Relaxed surfaces of GdNi9In2 (P4/mbm)

Miller indices refer to the conventional cell with roughly a = 8.2 Å, c = 4.8 Å. A slab's termination, or an adsorbate's site, needn't be the most stable one. Unless it was free, the lattice is the bulk crystal's, which may come from another functional.

A (001) slab (8 Gd, 16 In and 72 Ni atoms, net moment 6.2 μB), relaxed in r2SCAN with the first 48 atoms held:
96
Lattice="8.1546 0 0 0 8.1546 0 0 0 33.5819" pbc="T T F"
Gd 4.077 4.077 12.543
Gd 0 0 12.571
In 3.061 1.016 12.557
In 7.139 3.061 12.557
In 1.016 5.093 12.557
In 5.093 7.139 12.557
Ni 5.513 1.436 13.782
Ni 1.436 2.642 13.782
Ni 6.718 5.513 13.782
Ni 2.642 6.718 13.782
Ni 4.077 0 14.984
Ni 1.688 0.529 14.987
Ni 7.625 1.688 14.987
Ni 3.548 2.39 14.98
Ni 5.765 3.548 14.98
Ni 0 4.077 14.984
Ni 2.39 4.607 14.98
Ni 4.607 5.765 14.98
Ni 0.529 6.467 14.987
Ni 6.467 7.625 14.987
Ni 5.514 1.435 16.185
Ni 1.435 2.641 16.185
Ni 6.719 5.514 16.185
Ni 2.641 6.719 16.185
Gd 0 0 17.424
In 3.061 1.016 17.411
In 7.139 3.061 17.411
Gd 4.077 4.077 17.397
In 1.016 5.093 17.411
In 5.093 7.139 17.411
Ni 5.513 1.436 18.636
Ni 1.436 2.642 18.636
Ni 6.718 5.513 18.636
Ni 2.642 6.718 18.636
Ni 4.077 0 19.837
Ni 1.688 0.529 19.841
Ni 7.625 1.688 19.841
Ni 3.548 2.39 19.834
Ni 5.765 3.548 19.834
Ni 0 4.077 19.837
Ni 2.39 4.607 19.834
Ni 4.607 5.765 19.834
Ni 0.529 6.467 19.841
Ni 6.467 7.625 19.841
Ni 5.514 1.435 21.039
Ni 1.435 2.641 21.039
Ni 6.719 5.514 21.039
Ni 2.641 6.719 21.039
In 3.069 1.009 7.781
In 7.146 3.069 7.781
In 1.009 5.085 7.781
In 5.085 7.146 7.781
Gd 0 0 8.032
Gd 4.077 4.077 8.028
Ni 5.507 1.433 8.849
Ni 1.433 2.647 8.849
Ni 6.722 5.507 8.849
Ni 2.647 6.722 8.849
Ni 4.077 0 10.15
Ni 0 4.077 10.15
Ni 1.697 0.534 10.153
Ni 7.621 1.697 10.153
Ni 3.543 2.38 10.15
Ni 5.775 3.543 10.15
Ni 2.38 4.612 10.15
Ni 4.612 5.775 10.15
Ni 0.534 6.458 10.153
Ni 6.458 7.621 10.153
Ni 5.515 1.435 11.321
Ni 1.435 2.64 11.321
Ni 6.72 5.515 11.321
Ni 2.64 6.72 11.321
Gd 0 0 22.239
Gd 4.077 4.077 22.208
In 3.064 1.015 22.264
In 7.139 3.064 22.264
In 1.015 5.091 22.264
In 5.091 7.139 22.264
Ni 5.515 1.437 23.479
Ni 1.437 2.639 23.479
Ni 6.718 5.515 23.479
Ni 2.639 6.718 23.479
Ni 4.077 0 24.724
Ni 1.694 0.512 24.664
Ni 7.642 1.694 24.664
Ni 3.567 2.387 24.659
Ni 5.767 3.567 24.659
Ni 0 4.077 24.724
Ni 2.387 4.588 24.659
Ni 4.588 5.767 24.659
Ni 0.512 6.461 24.664
Ni 6.461 7.642 24.664
Ni 5.551 1.475 25.784
Ni 1.475 2.603 25.784
Ni 6.68 5.551 25.784
Ni 2.603 6.68 25.784

A (001) slab (8 Gd, 16 In and 72 Ni atoms), relaxed in r2SCAN:
96
Lattice="8.1546 0 0 0 8.1546 0 0 0 34.7936" pbc="T T F"
In 0.993 4.93 7.826
In 4.927 7.185 7.82
Gd 0.044 8.15 8.033
Ni 6.746 5.592 8.934
Ni 5.571 1.443 8.978
Ni 1.465 2.594 8.994
Ni 2.588 6.719 8.951
Ni 4.056 0.034 10.098
Ni 1.72 0.52 10.141
Ni 7.638 1.711 10.127
Ni 3.567 2.401 10.121
Ni 5.753 3.571 10.106
Ni 8.129 4.047 10.094
Ni 2.418 4.584 10.103
Ni 4.588 5.744 10.084
Ni 0.523 6.447 10.146
Ni 6.456 7.643 10.131
Ni 5.518 1.453 11.32
Ni 1.444 2.636 11.336
Ni 6.71 5.505 11.316
Ni 2.654 6.71 11.331
In 7.138 3.068 12.548
In 1.021 5.088 12.527
In 5.091 7.137 12.521
In 3.07 1.02 12.554
Gd 4.086 4.077 12.552
Gd 0.002 8.153 12.581
Ni 5.513 1.438 13.761
Ni 1.441 2.649 13.767
Ni 6.719 5.518 13.761
Ni 2.646 6.713 13.767
Ni 4.08 0 14.969
Ni 1.692 0.53 14.971
Ni 7.627 1.691 14.969
Ni 3.549 2.39 14.97
Ni 5.769 3.551 14.969
Ni 0.001 4.081 14.968
Ni 2.389 4.609 14.971
Ni 4.61 5.769 14.97
Ni 0.531 6.468 14.972
Ni 6.467 7.628 14.97
Ni 5.517 1.438 16.168
Ni 1.434 2.64 16.169
Ni 6.721 5.517 16.171
Ni 2.641 6.722 16.173
Gd 8.153 0.003 17.407
In 3.063 1.018 17.399
In 7.138 3.065 17.399
Gd 4.079 4.08 17.386
In 1.014 5.096 17.394
In 5.094 7.142 17.394
Ni 5.511 1.44 18.622
Ni 1.436 2.645 18.62
Ni 6.715 5.515 18.625
Ni 2.643 6.717 18.624
Ni 4.076 0.004 19.825
Ni 1.688 0.532 19.822
Ni 7.622 1.692 19.823
Ni 3.546 2.391 19.821
Ni 5.765 3.551 19.823
Ni 8.152 4.078 19.824
Ni 2.385 4.608 19.822
Ni 4.605 5.769 19.824
Ni 0.528 6.468 19.823
Ni 6.463 7.628 19.824
Ni 5.513 1.441 21.032
Ni 1.431 2.636 21.026
Ni 6.719 5.515 21.032
Ni 2.636 6.727 21.026
Gd 8.146 0.001 22.241
Gd 4.076 4.076 22.212
In 1.007 5.098 22.239
In 5.094 7.147 22.246
In 3.056 1.011 22.267
In 7.141 3.061 22.272
Ni 5.522 1.429 23.477
Ni 1.423 2.634 23.462
Ni 6.714 5.532 23.473
Ni 2.633 6.715 23.458
Ni 3.554 2.371 24.648
Ni 1.659 0.508 24.691
Ni 7.643 1.668 24.71
Ni 5.776 3.567 24.662
Ni 0.021 4.113 24.696
Ni 2.357 4.599 24.652
Ni 4.594 5.79 24.666
Ni 0.51 6.48 24.672
Ni 6.479 7.65 24.687
Ni 4.103 8.126 24.7
Ni 1.49 2.643 25.843
Ni 6.661 5.522 25.815
Ni 2.612 6.673 25.799
Ni 5.485 1.516 25.859
Gd 4.033 4.075 26.759
In 3.084 0.854 26.967
In 7.305 3.109 26.973

A (100) slab (8 Gd, 16 In and 72 Ni atoms), relaxed in r2SCAN with the first 44 atoms held:
96
Lattice="8.1546 0 0 0 9.7068 0 0 0 31.2024" pbc="T T F"
Ni 0 2.427 12.297
Gd 4.077 4.84 12.297
Ni 0 7.28 12.297
Gd 4.077 9.693 12.297
Ni 5.765 2.423 12.826
Ni 5.765 7.277 12.826
In 7.139 0 13.313
In 7.139 4.853 13.313
Ni 1.436 1.225 13.732
Ni 1.435 3.628 13.733
Ni 1.436 6.079 13.732
Ni 1.435 8.481 13.733
Ni 3.548 2.423 13.984
Ni 3.548 7.277 13.984
Ni 7.625 2.43 14.686
Ni 7.625 7.284 14.686
Ni 5.513 1.225 14.937
Ni 5.514 3.628 14.939
Ni 5.513 6.079 14.937
Ni 5.514 8.481 14.939
In 3.061 0 15.358
In 3.061 4.853 15.358
Ni 1.688 2.43 15.845
Ni 1.688 7.284 15.845
Gd 0 0.014 16.374
Ni 4.077 2.427 16.374
Gd 0 4.867 16.374
Ni 4.077 7.28 16.374
Ni 6.467 2.43 16.903
Ni 6.467 7.284 16.903
In 5.093 0 17.39
In 5.093 4.853 17.39
Ni 2.642 1.225 17.81
Ni 2.641 3.628 17.809
Ni 2.642 6.079 17.81
Ni 2.641 8.481 17.809
Ni 0.529 2.43 18.061
Ni 0.529 7.284 18.061
Ni 4.607 2.423 18.764
Ni 4.607 7.277 18.764
Ni 6.718 1.225 19.016
Ni 6.719 3.628 19.015
Ni 6.718 6.079 19.016
Ni 6.719 8.481 19.015
Ni 1.709 2.403 7.891
Ni 1.709 7.256 7.891
Ni 4.097 2.422 8.269
Ni 4.097 7.275 8.269
Gd 0.084 0.019 8.378
Gd 0.084 4.873 8.378
Ni 6.398 2.419 8.837
Ni 6.398 7.272 8.837
In 4.979 4.848 8.986
In 4.979 9.702 8.986
Ni 2.676 1.219 9.697
Ni 2.676 3.634 9.698
Ni 2.676 6.073 9.697
Ni 2.676 8.487 9.698
Ni 0.52 2.434 9.927
Ni 0.52 7.288 9.927
Ni 4.633 2.42 10.627
Ni 4.633 7.274 10.627
Ni 6.709 1.2 10.849
Ni 6.71 3.647 10.845
Ni 6.709 6.053 10.849
Ni 6.71 8.501 10.845
In 1.038 0 11.328
In 1.038 4.853 11.328
Ni 2.399 2.424 11.792
Ni 2.399 7.277 11.792
In 0.996 0 19.456
In 0.996 4.853 19.456
Ni 2.389 2.425 19.928
Ni 2.389 7.278 19.928
Ni 0.013 2.425 20.432
Gd 4.126 4.842 20.446
Ni 0.013 7.279 20.432
Gd 4.126 9.695 20.446
Ni 5.758 2.425 20.942
Ni 5.758 7.278 20.942
In 7.246 4.852 21.726
In 7.246 9.705 21.726
Ni 1.461 1.219 21.872
Ni 1.461 3.631 21.873
Ni 1.461 6.073 21.872
Ni 1.461 8.485 21.873
Ni 3.51 2.424 22.119
Ni 3.51 7.278 22.119
Ni 7.5 2.425 22.675
Ni 7.5 7.278 22.675
Ni 5.362 1.227 22.962
Ni 5.362 3.623 22.963
Ni 5.362 6.081 22.962
Ni 5.362 8.476 22.963
In 3.101 4.851 23.481
In 3.101 9.705 23.481

A (110) slab (8 Gd, 16 In and 72 Ni atoms), relaxed in r2SCAN with the first 40 atoms held:
96
Lattice="9.7068 0 0 0 11.5324 0 0 0 25.5976" pbc="T T F"
In 0 8.649 10.704
In 4.853 8.649 10.704
Ni 2.43 0.819 10.825
Ni 7.284 0.819 10.825
Ni 2.423 4.947 10.825
Ni 7.277 4.947 10.825
In 0 1.446 12.141
In 4.853 1.446 12.141
Ni 2.427 2.883 12.141
Ni 7.28 2.883 12.141
In 0 4.32 12.141
In 4.853 4.32 12.141
Ni 1.225 6.619 12.14
Ni 3.628 6.619 12.141
Ni 6.079 6.619 12.14
Ni 8.481 6.619 12.141
Ni 2.427 8.649 12.141
Ni 7.28 8.649 12.141
Ni 1.225 10.68 12.141
Ni 3.628 10.68 12.14
Ni 6.079 10.68 12.141
Ni 8.481 10.68 12.14
Ni 2.423 0.819 13.456
Ni 7.277 0.819 13.456
Ni 2.43 4.947 13.456
Ni 7.284 4.947 13.456
In 0 8.649 13.578
In 4.853 8.649 13.578
Ni 1.225 2.882 14.171
Ni 3.628 2.884 14.171
Ni 6.079 2.882 14.171
Ni 8.481 2.884 14.171
Ni 2.43 7.334 14.205
Ni 7.284 7.334 14.205
Ni 2.423 9.965 14.205
Ni 7.277 9.965 14.205
Gd 4.84 0 15.024
Gd 9.693 0 15.024
Gd 0.014 5.766 15.024
Gd 4.867 5.766 15.024
In 0 2.883 7.699
In 4.853 2.883 7.699
Ni 2.427 6.487 8.002
Ni 7.28 6.487 8.002
Ni 2.426 10.812 8.002
Ni 7.28 10.812 8.002
Ni 1.245 8.647 8.404
Ni 6.099 8.647 8.404
Ni 3.608 8.652 8.404
Ni 8.461 8.652 8.404
Ni 2.431 1.625 8.453
Ni 7.285 1.625 8.453
Ni 2.422 4.141 8.453
Ni 7.275 4.141 8.453
Gd 4.843 5.776 9.275
Gd 9.696 5.776 9.275
Gd 0.011 11.523 9.275
Gd 4.864 11.523 9.275
Ni 1.212 2.883 10.101
Ni 3.641 2.883 10.101
Ni 6.066 2.883 10.101
Ni 8.494 2.883 10.101
Ni 2.425 7.381 10.109
Ni 7.278 7.381 10.109
Ni 2.429 9.918 10.109
Ni 7.282 9.918 10.109
Ni 2.424 1.548 15.784
Ni 7.277 1.548 15.784
Ni 2.429 4.218 15.784
Ni 7.283 4.218 15.784
Ni 1.222 8.649 15.885
Ni 3.631 8.649 15.885
Ni 6.075 8.649 15.885
Ni 8.485 8.649 15.885
In 0 2.883 16.636
In 4.853 2.883 16.636
Ni 2.43 6.657 16.58
Ni 7.283 6.657 16.58
Ni 2.423 10.641 16.58
Ni 7.277 10.641 16.58
Ni 1.213 0.812 17.692
Ni 3.637 0.812 17.692
Ni 6.066 0.812 17.692
Ni 8.491 0.812 17.692
Ni 1.216 4.954 17.692
Ni 3.64 4.954 17.692
Ni 6.07 4.954 17.692
Ni 8.494 4.954 17.692
Ni 2.427 2.883 17.77
Ni 7.28 2.883 17.77
Ni 2.427 8.649 17.921
Ni 7.28 8.649 17.921
In 0.002 7.228 17.996
In 4.855 7.228 17.996
In 4.851 10.07 17.996
In 9.705 10.07 17.996

A (201) slab (8 Gd, 16 In and 72 Ni atoms, net moment 0.5 μB), relaxed in r2SCAN with the first 36 atoms held:
96
Lattice="8.1546 0 0 0 12.6775 0 0 0 27.4011" pbc="T T F"
Ni 7.625 1.417 11.394
Ni 1.435 2.947 11.435
Ni 4.607 7.75 11.39
Ni 2.641 9.287 11.434
In 7.139 4.156 11.901
In 5.093 10.495 11.901
Ni 1.688 0.672 12.281
Ni 2.39 7.005 12.277
Ni 5.514 2.172 12.358
Ni 6.719 8.511 12.357
Ni 4.077 0.329 12.684
Ni 0 6.668 12.684
Ni 1.436 4.824 13.011
Ni 2.642 11.163 13.011
Ni 5.765 6.325 13.087
Ni 6.467 12.669 13.092
In 3.061 2.84 13.467
In 1.016 9.179 13.467
Ni 5.513 4.049 13.934
Ni 6.718 10.387 13.935
Ni 3.548 5.579 13.974
Ni 0.529 11.923 13.979
Gd 4.077 8.515 14.237
Gd 0 2.197 14.254
Ni 7.625 5.133 14.516
Ni 4.607 11.467 14.512
Ni 2.641 0.325 14.556
Ni 1.435 6.663 14.557
In 5.093 1.533 15.023
In 7.139 7.872 15.023
Ni 1.688 4.388 15.403
Ni 2.39 10.721 15.399
Ni 5.514 5.888 15.48
Ni 6.719 12.227 15.479
Ni 4.077 4.045 15.806
Ni 0 10.384 15.806
Ni 6.6 2.987 7.797
Ni 5.628 9.341 7.799
Ni 0.568 4.484 7.967
Ni 3.511 10.857 7.987
Gd 4.029 1.183 8.197
Gd 0.055 7.561 8.21
Ni 2.684 5.486 8.424
Ni 1.393 11.835 8.432
Ni 4.578 4.076 8.47
Ni 7.658 10.419 8.471
In 7.279 0.537 8.583
In 4.955 6.876 8.588
Ni 2.374 3.305 9.198
Ni 6.708 4.889 9.185
Ni 1.708 9.644 9.197
Ni 5.533 11.231 9.197
Ni 8.125 2.947 9.572
Ni 4.105 9.284 9.57
Ni 1.444 1.111 9.856
Ni 2.635 7.446 9.858
Ni 5.768 2.617 9.978
Ni 6.466 8.96 9.98
In 1.011 5.488 10.401
In 3.061 11.826 10.412
Ni 5.534 0.35 10.783
Ni 6.693 6.682 10.783
Ni 3.546 1.871 10.861
Ni 0.531 8.212 10.867
Gd 4.082 4.84 11.126
Gd 8.147 11.195 11.139
Ni 2.654 2.195 16.107
Ni 1.423 8.533 16.108
Ni 6.454 3.719 16.212
Ni 5.778 10.055 16.208
In 0.977 0.165 16.584
In 3.1 6.502 16.582
Ni 6.754 1.422 17.02
Ni 5.475 7.763 17.02
Ni 0.554 2.934 17.068
Ni 3.521 9.269 17.065
Gd 4.125 12.179 17.347
Gd 8.107 5.86 17.365
Ni 4.625 2.532 17.631
Ni 7.603 8.876 17.632
Ni 2.659 4.028 17.685
Ni 1.414 10.369 17.687
Ni 2.412 1.721 18.41
Ni 1.666 8.063 18.41
Ni 6.796 3.226 18.538
Ni 5.434 9.568 18.536
In 5.032 5.118 18.592
In 7.198 11.461 18.597
Ni 0.073 1.285 18.874
Ni 4.003 7.621 18.873
Ni 5.828 1.06 19.114
Ni 2.357 5.888 19.077
Ni 6.4 7.398 19.114
Ni 1.718 12.228 19.079
In 0.986 3.657 19.669
In 3.092 9.999 19.668
